Relaxed structures: Fm-3m Ag(111) on P63mc ZnO(11-20)

4 cells of Ag(111) on 1 of ZnO(11-20), with [1-21] along [0001]; the film is strained by +4.0% and −3.0% in the plane and −0.2% along its normal. The learned potential PET-MAD placed the film on the substrate, for up to three pairs of terminations. DFT then relaxed up to 6 Å on each side of the interface, with the rest of the substrate held and the rest of the film rigid, and the same atoms of each slab alone.

The interface (Ag20O28Zn28), relaxed in r2SCAN+rVV10:
76
Lattice="5.2019 0 0 0 5.5981 0 0 0 46.08" pbc="T T F"
O 3.242 0.98 6.753
O 0.642 4.628 6.755
Zn 5.065 0.711 6.998
Zn 2.465 4.895 7.001
Zn 2.601 1.911 8.323
Zn 0 3.692 8.322
O 0.631 1.843 8.374
O 3.232 3.761 8.373
O 3.218 0.95 9.971
Zn 5.193 0.916 10.005
O 0.618 4.651 9.972
Zn 2.592 4.683 10.006
O 0.627 1.866 11.594
Zn 2.603 1.866 11.594
Zn 0.002 3.732 11.594
O 3.228 3.732 11.594
Zn 0.002 0.933 13.21
O 3.228 0.933 13.21
O 0.627 4.665 13.21
Zn 2.603 4.665 13.21
O 0.627 1.866 14.826
Zn 2.603 1.866 14.826
Zn 0.002 3.732 14.826
O 3.228 3.732 14.826
Zn 0.002 0.933 16.442
O 3.228 0.933 16.442
O 0.627 4.665 16.442
Zn 2.603 4.665 16.442
O 0.627 1.866 18.058
Zn 2.603 1.866 18.058
Zn 0.002 3.732 18.058
O 3.228 3.732 18.058
Zn 0.002 0.933 19.674
O 3.228 0.933 19.674
O 0.627 4.665 19.674
Zn 2.603 4.665 19.674
O 0.627 1.866 21.29
Zn 2.603 1.866 21.29
Zn 0.002 3.732 21.29
O 3.228 3.732 21.29
O 3.222 0.928 22.899
Zn 5.195 0.93 22.897
O 0.622 4.667 22.899
Zn 2.595 4.665 22.901
O 0.615 1.867 24.502
Zn 2.586 1.866 24.506
O 3.216 3.725 24.506
Zn 5.186 3.725 24.501
O 3.22 0.908 26.115
Zn 5.184 0.93 26.126
O 0.618 4.68 26.112
Zn 2.582 4.656 26.136
O 0.651 1.911 27.646
Zn 5.159 3.704 27.648
Zn 2.569 1.872 27.665
O 3.244 3.679 27.662
Ag 3.311 0.578 29.97
Ag 0.696 1.96 29.991
Ag 3.304 3.396 30.014
Ag 0.716 4.785 30.01
Ag 4.957 0.578 32.328
Ag 2.353 1.98 32.303
Ag 4.96 3.373 32.313
Ag 2.365 4.781 32.335
Ag 1.41 0.578 34.647
Ag 4.011 1.977 34.647
Ag 1.41 3.377 34.647
Ag 4.011 4.776 34.647
Ag 3.068 0.576 36.98
Ag 0.467 1.975 36.98
Ag 3.068 3.375 36.98
Ag 0.467 4.774 36.98
Ag 4.724 0.576 39.328
Ag 2.123 1.975 39.328
Ag 4.724 3.375 39.328
Ag 2.123 4.774 39.328

The strained slab of Fm-3m Ag(111) alone (Ag20), relaxed in r2SCAN+rVV10:
20
Lattice="5.2019 0 0 0 5.5981 0 0 0 22.4" pbc="T T F"
Ag 3.297 0.572 6.52
Ag 0.695 1.973 6.519
Ag 3.296 3.371 6.519
Ag 0.696 4.771 6.52
Ag 4.958 0.571 8.867
Ag 2.358 1.969 8.866
Ag 4.958 3.369 8.868
Ag 2.358 4.768 8.867
Ag 1.407 0.572 11.2
Ag 4.008 1.971 11.2
Ag 1.407 3.371 11.2
Ag 4.008 4.77 11.2
Ag 3.065 0.57 13.533
Ag 0.464 1.969 13.533
Ag 3.065 3.369 13.533
Ag 0.464 4.768 13.533
Ag 4.721 0.57 15.881
Ag 2.12 1.969 15.881
Ag 4.721 3.369 15.881
Ag 2.12 4.768 15.881
